Relaxed structures from a DFT study of interstitial Pd at the extrinsic stacking fault on (111) in Si (Fd-3m)

They can include metastable forms, forms that only their symmetry keeps from distorting, and reference structures, such as a clean host or a free molecule. Many lattices were held, and may come from another functional. Learned potentials proposed many of the starting structures, and made any amorphous part.

A periodic cell with the fault and a point defect at one site (1 Pd and 240 Si atoms), relaxed in r2SCAN:
241
Lattice="11.54 -6.6626 0 0 13.3252 0 0 0 31.4439" pbc="T T T"
Si 5.771 -3.331 2.338
Si 9.618 -3.331 2.338
Si 0.002 0.001 2.337
Si 3.847 0.001 2.337
Si 7.695 0 2.338
Si 1.925 3.33 2.337
Si 5.771 3.332 2.338
Si 9.618 3.332 2.338
Si 0.001 6.663 2.338
Si 3.848 6.663 2.338
Si 7.695 6.663 2.338
Si 1.925 9.995 2.338
Si 7.695 -4.441 3.122
Si 1.925 -1.11 3.122
Si 5.77 -1.109 3.119
Si 9.618 -1.11 3.122
Si 0.002 2.221 3.122
Si 3.848 2.221 3.122
Si 7.695 2.221 3.122
Si 1.925 5.551 3.119
Si 5.771 5.552 3.122
Si 9.619 5.553 3.119
Si 0.002 8.884 3.122
Si 3.848 8.884 3.122
Si 7.695 -4.441 5.476
Si 1.925 -1.11 5.477
Si 5.769 -1.109 5.472
Si 9.618 -1.111 5.476
Si 0.002 2.221 5.477
Si 3.847 2.221 5.477
Si 7.694 2.221 5.476
Si 1.925 5.55 5.472
Si 5.771 5.552 5.476
Si 9.62 5.554 5.472
Si 0.002 8.884 5.476
Si 3.848 8.884 5.476
Si 9.619 -5.552 6.26
Si 3.848 -2.22 6.26
Si 7.691 -2.218 6.254
Si 1.925 1.111 6.264
Si 5.771 1.11 6.26
Si 9.618 1.111 6.258
Si 0.002 4.442 6.26
Si 3.847 4.442 6.26
Si 7.699 4.444 6.254
Si 1.925 7.769 6.254
Si 5.772 7.773 6.258
Si 0.001 11.105 6.26
Si 9.619 -5.553 8.615
Si 3.848 -2.22 8.615
Si 7.687 -2.217 8.607
Si 1.925 1.11 8.62
Si 5.77 1.11 8.615
Si 9.618 1.11 8.612
Si 0.002 4.441 8.615
Si 3.847 4.441 8.615
Si 7.702 4.446 8.606
Si 1.925 7.765 8.607
Si 5.771 7.773 8.612
Si 0.001 11.105 8.615
Si 9.609 -3.326 9.382
Si 0.002 0 9.407
Si 3.847 0 9.407
Si 7.695 0.002 9.397
Si 1.925 3.331 9.407
Si 5.78 3.336 9.382
Si 9.62 3.33 9.397
Si -0.001 6.662 9.397
Si 3.85 6.662 9.397
Si 7.694 6.665 9.397
Si 1.925 9.984 9.382
Si 5.77 9.993 9.397
Si 9.601 -3.322 11.729
Si 5.788 3.341 11.729
Si 1.924 9.974 11.729
Si 0.005 0.002 11.761
Si 3.844 0.002 11.762
Si 7.695 0.003 11.751
Si 11.537 -0.001 11.751
Si 1.924 3.327 11.761
Si 9.62 3.328 11.751
Si 3.851 6.661 11.751
Si 7.693 6.666 11.751
Si 5.768 9.991 11.751
Si 7.693 -4.439 12.541
Si 11.513 -4.425 12.533
Si 5.772 -1.111 12.529
Si 9.614 -1.111 12.541
Si 3.876 2.237 12.533
Si 7.696 2.224 12.541
Si 1.924 5.553 12.529
Si 5.775 5.552 12.541
Si 9.617 5.551 12.529
Si 0.003 8.881 12.541
Si 3.846 8.881 12.541
Si 1.924 12.182 12.534
Pd 1.924 1.11 14.818
Si 11.415 -4.368 14.911
Si 5.795 -1.123 14.898
Si 9.611 -1.097 14.918
Si 7.711 2.22 14.918
Si 11.531 2.206 14.918
Si 3.974 2.293 14.91
Si 9.595 5.539 14.898
Si 1.926 5.58 14.898
Si 5.779 5.567 14.918
Si 3.857 8.87 14.918
Si 7.677 8.882 14.918
Si 1.924 12.068 14.911
Si 9.546 -3.292 15.746
Si 3.911 -0.038 15.726
Si 7.693 0.006 15.707
Si 11.537 -0.006 15.708
Si 9.623 3.33 15.708
Si 1.924 3.405 15.726
Si 5.841 3.371 15.746
Si 11.479 6.626 15.727
Si 3.853 6.659 15.707
Si 7.696 6.668 15.708
Si 1.923 9.912 15.746
Si 5.765 9.993 15.708
Si 5.771 -3.332 18.062
Si 9.612 -3.328 18.089
Si 3.859 -0.006 18.067
Si 7.695 0.001 18.061
Si 1.925 3.343 18.067
Si 5.778 3.335 18.089
Si 9.619 3.331 18.062
Si 0.001 6.662 18.062
Si 3.849 6.663 18.061
Si 7.695 6.664 18.062
Si 11.531 6.656 18.068
Si 1.925 9.987 18.089
Si 1.925 1.11 18.83
Si 3.852 -2.223 18.859
Si 7.687 -2.216 18.86
Si 5.775 1.109 18.859
Si 9.618 1.11 18.85
Si 0.001 4.446 18.859
Si 3.848 4.446 18.859
Si 7.702 4.446 18.86
Si 11.538 4.439 18.859
Si 1.925 7.764 18.86
Si 5.771 7.773 18.85
Si 9.614 7.771 18.859
Si 9.616 -5.551 21.231
Si 7.691 -2.218 21.232
Si 1.925 1.11 21.21
Si 5.774 1.112 21.231
Si 9.618 1.111 21.225
Si -0.001 4.443 21.231
Si 3.85 4.444 21.231
Si 7.698 4.444 21.232
Si 1.925 7.769 21.232
Si 5.771 7.773 21.225
Si 0.001 11.102 21.231
Si 3.848 11.102 21.231
Si 5.771 -3.333 22.018
Si 9.616 -3.33 22.017
Si 0.003 0.001 22.01
Si 3.846 0.001 22.01
Si 7.696 0.002 22.018
Si 1.925 3.329 22.01
Si 5.774 3.333 22.017
Si 9.619 3.33 22.018
Si 0 6.663 22.018
Si 3.85 6.663 22.018
Si 7.694 6.664 22.018
Si 1.925 9.992 22.017
Si 5.771 -3.332 24.37
Si 9.617 -3.33 24.369
Si 0.002 0.001 24.364
Si 3.846 0.001 24.364
Si 7.695 0.001 24.37
Si 1.924 3.33 24.364
Si 5.772 3.332 24.369
Si 9.618 3.331 24.37
Si 0 6.663 24.37
Si 3.849 6.663 24.37
Si 7.694 6.664 24.37
Si 1.925 9.993 24.369
Si 1.925 -1.11 25.15
Si 5.77 -1.109 25.149
Si 0.001 2.221 25.149
Si 3.848 2.221 25.149
Si 1.925 5.551 25.149
Si 9.619 5.553 25.149
Si 7.695 -4.441 25.153
Si 9.618 -1.11 25.153
Si 7.695 2.222 25.153
Si 5.772 5.553 25.153
Si 0.002 8.884 25.153
Si 3.848 8.884 25.153
Si 7.694 -4.441 27.507
Si 1.925 -1.11 27.504
Si 5.771 -1.11 27.504
Si 9.618 -1.11 27.507
Si 0.001 2.221 27.504
Si 3.848 2.221 27.504
Si 7.694 2.221 27.507
Si 1.925 5.552 27.504
Si 5.771 5.553 27.507
Si 9.618 5.553 27.504
Si 0.001 8.884 27.507
Si 3.848 8.884 27.507
Si 9.618 -5.552 28.289
Si 3.848 -2.22 28.289
Si 7.694 -2.22 28.289
Si 1.925 1.111 28.287
Si 5.771 1.111 28.289
Si 9.618 1.111 28.29
Si 0.002 4.442 28.289
Si 3.848 4.442 28.289
Si 7.695 4.443 28.289
Si 1.925 7.773 28.289
Si 5.771 7.774 28.29
Si 0.002 11.105 28.289
Si 9.618 -5.552 30.643
Si 3.848 -2.22 30.643
Si 7.694 -2.22 30.644
Si 1.924 1.111 30.641
Si 5.771 1.111 30.643
Si 9.618 1.111 30.644
Si 0.001 4.442 30.643
Si 3.848 4.442 30.643
Si 7.695 4.442 30.644
Si 1.924 7.773 30.644
Si 5.771 7.774 30.644
Si 0.001 11.105 30.643
Si 5.771 -3.331 31.428
Si 9.618 -3.331 31.427
Si 0.002 0.001 31.427
Si 3.847 0.001 31.427
Si 7.695 0.001 31.427
Si 1.925 3.331 31.427
Si 5.771 3.332 31.427
Si 9.618 3.332 31.427
Si 0.001 6.663 31.428
Si 3.848 6.663 31.427
Si 7.695 6.663 31.427
Si 1.925 9.995 31.427

A periodic cell with the fault and a point defect at one site (1 Pd and 240 Si atoms), relaxed in r2SCAN:
241
Lattice="11.54 -6.6626 0 0 13.3252 0 0 0 31.4439" pbc="T T T"
Si 5.771 -3.333 2.337
Si 9.617 -3.333 2.337
Si 0 -0.001 2.337
Si 3.847 -0.001 2.336
Si 7.694 -0.001 2.336
Si 1.923 3.33 2.337
Si 5.77 3.33 2.336
Si 9.617 3.331 2.337
Si 0 6.661 2.337
Si 3.847 6.661 2.336
Si 7.694 6.661 2.336
Si 1.923 9.993 2.336
Si 7.694 -4.443 3.121
Si 1.924 -1.111 3.12
Si 5.77 -1.112 3.119
Si 9.617 -1.112 3.12
Si 0 2.219 3.121
Si 3.847 2.22 3.119
Si 7.694 2.22 3.119
Si 1.924 5.551 3.119
Si 5.771 5.551 3.12
Si 9.617 5.552 3.121
Si 0 8.882 3.12
Si 3.847 8.882 3.119
Si 7.694 -4.443 5.476
Si 1.923 -1.111 5.475
Si 5.77 -1.112 5.473
Si 9.617 -1.112 5.475
Si 0 2.219 5.476
Si 3.847 2.22 5.473
Si 7.694 2.22 5.473
Si 1.924 5.55 5.473
Si 5.771 5.551 5.475
Si 9.617 5.551 5.476
Si 0 8.882 5.473
Si 3.847 8.883 5.473
Si 9.617 -5.553 6.262
Si 3.847 -2.222 6.257
Si 7.693 -2.222 6.258
Si 1.924 1.11 6.258
Si 5.771 1.109 6.254
Si 9.617 1.109 6.257
Si 0.001 4.441 6.258
Si 3.847 4.441 6.257
Si 7.694 4.44 6.258
Si 1.924 7.772 6.254
Si 5.77 7.772 6.258
Si 0 11.103 6.258
Si 9.617 -5.554 8.617
Si 3.847 -2.222 8.612
Si 7.693 -2.222 8.613
Si 1.925 1.11 8.613
Si 5.771 1.109 8.607
Si 9.617 1.11 8.612
Si 0.001 4.441 8.613
Si 3.847 4.44 8.612
Si 7.694 4.44 8.613
Si 1.924 7.772 8.607
Si 5.77 7.772 8.613
Si 0 11.102 8.613
Si 5.77 -3.332 9.397
Si 9.617 -3.33 9.397
Si 0.003 -0.003 9.397
Si 3.85 0 9.393
Si 7.693 0 9.394
Si 1.925 3.331 9.397
Si 5.77 3.328 9.394
Si 9.617 3.329 9.397
Si 0.002 6.663 9.394
Si 3.845 6.662 9.393
Si 7.692 6.66 9.397
Si 1.925 9.99 9.393
Si 9.617 -3.33 11.749
Si 0.003 -0.002 11.749
Si 3.854 -0.001 11.745
Si 7.691 0.004 11.746
Si 5.768 3.325 11.746
Si 0.003 6.666 11.746
Si 3.842 6.661 11.746
Si 7.692 6.66 11.749
Si 1.927 9.987 11.745
Si 5.772 -3.333 11.75
Si 1.922 3.329 11.75
Si 9.617 3.332 11.75
Si 7.697 -4.444 12.532
Si 11.538 -4.444 12.532
Si 1.933 -1.117 12.522
Si 5.774 -1.112 12.539
Si 9.618 -1.103 12.525
Si 3.845 2.217 12.54
Si 7.694 2.223 12.54
Si 5.763 5.546 12.524
Si 1.921 5.55 12.54
Si 9.617 5.555 12.532
Si 0.001 8.885 12.54
Si 3.85 8.88 12.54
Si 1.986 -1.147 14.89
Si 5.78 -1.113 14.914
Si 9.62 -1.054 14.894
Si 0.017 2.224 14.902
Si 3.843 2.214 14.914
Si 7.692 2.225 14.914
Si 1.918 5.55 14.914
Si 5.718 5.518 14.893
Si 9.62 5.534 14.901
Si 0.003 8.889 14.914
Si 3.852 8.874 14.914
Si 7.677 8.89 14.902
Si 9.616 -3.251 15.675
Si 0.087 -0.052 15.668
Si 3.866 -0.001 15.707
Si 7.689 0.01 15.707
Si 1.927 3.332 15.708
Si 5.763 3.316 15.707
Si 9.617 3.326 15.707
Si 7.617 6.618 15.672
Si 0.009 6.674 15.706
Si 3.833 6.659 15.707
Si 1.932 9.977 15.707
Si 5.766 9.995 15.708
Pd 9.633 7.751 16.527
Si 5.77 -3.331 18.059
Si 9.617 -3.32 18.076
Si 0.014 -0.007 18.074
Si 3.85 -0.001 18.059
Si 7.695 0.002 18.059
Si 1.925 3.332 18.058
Si 5.77 3.33 18.059
Si 9.618 3.331 18.058
Si 0.001 6.665 18.059
Si 3.846 6.661 18.059
Si 7.682 6.657 18.075
Si 1.926 9.993 18.059
Si 3.848 -2.221 18.847
Si 7.689 -2.218 18.848
Si 1.929 1.113 18.848
Si 5.771 1.11 18.846
Si 9.618 1.111 18.847
Si 0.006 4.444 18.847
Si 3.848 4.441 18.847
Si 7.694 4.437 18.848
Si 1.924 7.773 18.846
Si 5.765 7.776 18.848
Si 0.001 11.099 18.847
Si 9.616 -5.552 18.97
Si 3.847 -2.22 21.221
Si 7.69 -2.22 21.222
Si 1.928 1.114 21.222
Si 5.771 1.11 21.221
Si 9.618 1.109 21.221
Si 0.005 4.442 21.222
Si 3.849 4.442 21.221
Si 7.696 4.438 21.222
Si 1.925 7.773 21.221
Si 5.768 7.776 21.222
Si 0 11.1 21.222
Si 9.618 -5.553 21.313
Si 5.769 -3.33 22.014
Si 9.618 -3.315 22.027
Si 0.016 -0.009 22.027
Si 3.848 0.001 22.011
Si 7.694 0 22.011
Si 1.927 3.333 22.013
Si 5.771 3.331 22.011
Si 9.618 3.329 22.013
Si 0.002 6.663 22.011
Si 3.848 6.663 22.011
Si 7.68 6.654 22.027
Si 1.925 9.993 22.011
Si 5.77 -3.331 24.366
Si 9.618 -3.324 24.376
Si 0.007 -0.004 24.376
Si 3.848 -0.001 24.364
Si 7.694 0.001 24.364
Si 1.925 3.332 24.366
Si 5.77 3.331 24.365
Si 9.618 3.33 24.366
Si 0.001 6.663 24.365
Si 3.847 6.662 24.364
Si 7.688 6.659 24.376
Si 1.925 9.993 24.364
Si 7.693 -4.441 25.15
Si 5.772 -1.11 25.149
Si 0.002 2.221 25.15
Si 3.848 2.22 25.149
Si 7.694 2.221 25.149
Si 1.924 5.552 25.149
Si 9.618 5.551 25.15
Si 0.002 8.883 25.149
Si 3.848 8.883 25.149
Si 1.929 -1.114 25.155
Si 9.618 -1.104 25.155
Si 5.766 5.549 25.155
Si 7.694 -4.442 27.504
Si 1.927 -1.112 27.507
Si 5.771 -1.111 27.503
Si 9.617 -1.108 27.508
Si 0.001 2.221 27.504
Si 3.847 2.22 27.503
Si 7.694 2.22 27.503
Si 1.924 5.552 27.504
Si 5.768 5.55 27.508
Si 9.617 5.551 27.504
Si 0.001 8.883 27.503
Si 3.847 8.882 27.504
Si 9.618 -5.553 28.287
Si 3.85 -2.223 28.289
Si 7.694 -2.221 28.288
Si 1.925 1.11 28.288
Si 5.771 1.11 28.288
Si 9.618 1.112 28.29
Si 0.001 4.442 28.288
Si 3.845 4.44 28.29
Si 7.694 4.441 28.288
Si 1.924 7.773 28.288
Si 5.771 7.772 28.288
Si 0.001 11.104 28.288
Si 9.617 -5.553 30.641
Si 3.848 -2.222 30.643
Si 7.694 -2.222 30.642
Si 1.924 1.109 30.642
Si 5.77 1.109 30.642
Si 9.617 1.111 30.643
Si 0 4.441 30.642
Si 3.846 4.44 30.643
Si 7.694 4.441 30.642
Si 1.924 7.772 30.642
Si 5.77 7.772 30.642
Si 0 11.104 30.642
Si 5.771 -3.333 31.427
Si 9.617 -3.332 31.426
Si 0.001 -0.001 31.426
Si 3.847 -0.001 31.426
Si 7.694 -0.001 31.426
Si 1.923 3.33 31.427
Si 5.77 3.33 31.426
Si 9.617 3.331 31.427
Si 0.001 6.662 31.426
Si 3.847 6.662 31.426
Si 7.694 6.662 31.426
Si 1.924 9.993 31.426

A periodic cell with the fault and a point defect at one site (1 Pd and 240 Si atoms), relaxed in r2SCAN:
241
Lattice="11.54 -6.6626 0 0 13.3252 0 0 0 31.4439" pbc="T T T"
Si 5.767 -3.328 2.346
Si 9.613 -3.332 2.34
Si 3.843 -0.001 2.344
Si 7.69 -0.001 2.344
Si 1.92 3.331 2.344
Si 5.767 3.331 2.342
Si 9.614 3.331 2.344
Si 0 6.66 2.346
Si 3.843 6.662 2.344
Si 7.691 6.662 2.343
Si 11.533 6.66 2.346
Si 1.92 9.993 2.34
Si 11.536 -4.442 3.123
Si 5.767 -1.109 3.129
Si 9.614 -1.111 3.123
Si 3.843 2.22 3.124
Si 7.69 2.22 3.124
Si 11.537 2.22 3.123
Si 1.922 5.551 3.129
Si 5.767 5.552 3.124
Si 9.612 5.551 3.129
Si 3.843 8.883 3.123
Si 7.691 8.884 3.123
Si 1.92 12.214 3.123
Si 11.537 -4.442 5.475
Si 5.767 -1.111 5.48
Si 9.612 -1.111 5.475
Si 3.843 2.22 5.477
Si 7.69 2.22 5.477
Si 11.536 2.221 5.475
Si 1.92 5.551 5.48
Si 5.767 5.552 5.477
Si 9.613 5.551 5.48
Si 3.843 8.882 5.475
Si 7.691 8.882 5.475
Si 1.921 12.214 5.475
Si 9.615 -5.551 6.258
Si 7.691 -2.224 6.258
Si 11.535 -2.221 6.257
Si 1.92 1.11 6.259
Si 5.767 1.11 6.26
Si 9.614 1.11 6.259
Si 3.844 4.441 6.26
Si 7.69 4.441 6.26
Si 1.919 7.774 6.258
Si 5.767 7.773 6.259
Si -0.001 11.105 6.258
Si 3.843 11.102 6.257
Si 9.618 -5.55 8.609
Si 7.691 -2.226 8.609
Si 11.533 -2.219 8.609
Si 1.92 1.109 8.612
Si 5.767 1.109 8.612
Si 9.614 1.109 8.612
Si 3.843 4.442 8.612
Si 7.692 4.442 8.612
Si 1.916 7.775 8.609
Si 5.767 7.773 8.612
Si 0.001 11.106 8.609
Si 3.844 11.099 8.609
Si 9.614 -3.332 9.398
Si 3.843 -0.007 9.387
Si 7.691 -0.006 9.387
Si 11.537 0 9.397
Si 1.915 3.333 9.387
Si 5.767 3.331 9.393
Si 9.619 3.333 9.387
Si 3.839 6.666 9.387
Si 7.695 6.666 9.387
Si 11.537 6.662 9.397
Si 1.921 9.994 9.398
Si 5.767 9.993 9.397
Si 5.767 -3.33 11.75
Si 3.841 -0.012 11.735
Si 7.693 -0.012 11.735
Si 11.538 -0.001 11.75
Si 1.909 3.334 11.735
Si 5.767 3.331 11.743
Si 9.625 3.334 11.735
Si 3.836 6.67 11.735
Si 7.699 6.67 11.735
Si 9.614 -3.331 11.751
Si 11.537 6.662 11.75
Si 1.921 9.994 11.751
Si 7.691 -4.439 12.538
Si 11.535 -4.443 12.539
Si 5.767 -1.109 12.536
Si 9.616 -1.112 12.539
Si 3.828 2.211 12.497
Si 7.707 2.211 12.497
Si 1.922 5.551 12.536
Si 5.767 5.571 12.497
Si 9.613 5.551 12.536
Si 0 8.882 12.538
Si 3.844 8.886 12.539
Si 1.919 12.213 12.539
Si 7.693 -4.44 14.913
Si 11.537 -4.441 14.914
Si 5.768 -1.111 14.912
Si 9.615 -1.111 14.914
Si 3.809 2.201 14.858
Si 7.728 2.201 14.859
Si 1.921 5.553 14.912
Si 5.769 5.594 14.859
Si 9.616 5.553 14.911
Si 0 8.884 14.913
Si 3.844 8.885 14.914
Si 1.921 12.214 14.914
Si 5.768 3.332 15.46
Si 11.539 -6.662 15.704
Si 9.615 -3.331 15.705
Si 3.845 -0.002 15.701
Si 7.691 -0.002 15.701
Si 11.538 0.001 15.704
Si 1.92 3.333 15.701
Si 9.618 3.333 15.7
Si 3.843 6.664 15.701
Si 7.694 6.665 15.7
Si 1.922 9.994 15.705
Si 5.768 9.993 15.704
Si 5.764 3.332 17.722
Si 5.769 -3.326 18.058
Si 9.616 -3.329 18.058
Si 3.841 0.004 18.058
Si 7.695 0.005 18.058
Si 1.923 3.327 18.058
Si 9.615 3.327 18.057
Si 0.002 6.662 18.058
Si 3.85 6.665 18.058
Si 7.688 6.667 18.056
Si 11.535 6.662 18.058
Si 1.922 9.995 18.058
Si 9.612 -5.55 18.845
Si 3.844 -2.217 18.845
Si 7.693 -2.217 18.845
Si 1.918 1.109 18.846
Si 5.768 1.135 18.779
Si 9.618 1.11 18.846
Si 0 4.441 18.845
Si 3.864 4.432 18.78
Si 7.676 4.434 18.775
Si 11.537 4.44 18.845
Si 1.925 7.774 18.845
Si 5.769 7.777 18.846
Pd 5.789 3.342 20.037
Si 9.612 -5.55 21.221
Si 3.844 -2.217 21.221
Si 7.693 -2.217 21.221
Si 1.918 1.109 21.219
Si 9.618 1.11 21.219
Si 0 4.441 21.221
Si 11.537 4.44 21.221
Si 1.925 7.774 21.221
Si 5.768 7.777 21.219
Si 5.768 1.135 21.292
Si 3.865 4.431 21.292
Si 7.676 4.434 21.296
Si 5.769 -3.326 22.009
Si 9.616 -3.329 22.011
Si 3.84 0.004 22.01
Si 7.696 0.005 22.01
Si 1.922 3.327 22.01
Si 9.616 3.327 22.012
Si 0.002 6.662 22.009
Si 3.85 6.666 22.01
Si 7.688 6.668 22.012
Si 11.535 6.662 22.009
Si 1.922 9.995 22.011
Si 5.765 3.332 22.353
Si 11.538 -6.662 24.364
Si 5.768 -3.331 24.364
Si 9.615 -3.33 24.367
Si 3.844 -0.002 24.368
Si 7.692 -0.002 24.369
Si 11.538 0.001 24.364
Si 1.919 3.333 24.368
Si 9.618 3.332 24.369
Si 3.843 6.665 24.369
Si 7.693 6.666 24.369
Si 1.921 9.995 24.367
Si 5.768 3.332 24.618
Si 7.691 -4.439 25.154
Si 11.537 -4.442 25.153
Si 5.768 -1.111 25.152
Si 9.616 -1.11 25.153
Si 3.808 2.2 25.21
Si 7.728 2.2 25.209
Si 1.921 5.553 25.152
Si 5.768 5.596 25.209
Si 9.616 5.553 25.152
Si 0 8.883 25.154
Si 3.845 8.886 25.153
Si 1.92 12.215 25.153
Si 7.69 -4.439 27.51
Si 11.535 -4.443 27.509
Si 5.767 -1.111 27.508
Si 9.616 -1.111 27.509
Si 1.92 5.553 27.508
Si 9.614 5.553 27.508
Si -0.001 8.882 27.51
Si 3.844 8.886 27.509
Si 1.918 12.214 27.509
Si 3.825 2.21 27.552
Si 7.709 2.21 27.551
Si 5.767 5.574 27.551
Si 3.843 -2.219 28.293
Si 7.692 -2.219 28.293
Si 11.538 -2.222 28.293
Si 1.905 1.101 28.317
Si 5.767 1.106 28.303
Si 9.63 1.102 28.317
Si 3.84 4.444 28.303
Si 7.694 4.444 28.303
Si 11.536 4.44 28.293
Si 1.923 7.773 28.293
Si 5.767 7.792 28.317
Si 9.612 7.774 28.293
Si 7.691 -2.22 30.648
Si 11.537 -2.222 30.648
Si 11.536 4.441 30.648
Si 1.921 7.773 30.648
Si 9.612 7.773 30.648
Si 3.843 11.105 30.648
Si 1.912 1.105 30.665
Si 5.767 1.108 30.654
Si 9.621 1.106 30.665
Si 3.841 4.443 30.654
Si 7.692 4.443 30.654
Si 5.767 7.782 30.665
Si 5.767 -3.323 31.44
Si 9.614 -3.331 31.43
Si 3.842 -0.001 31.436
Si 7.692 -0.001 31.436
Si 1.919 3.331 31.435
Si 5.767 3.331 31.433
Si 9.615 3.331 31.435
Si 0.004 6.659 31.439
Si 3.843 6.664 31.436
Si 7.691 6.664 31.435
Si 11.53 6.659 31.439
Si 1.92 9.994 31.43
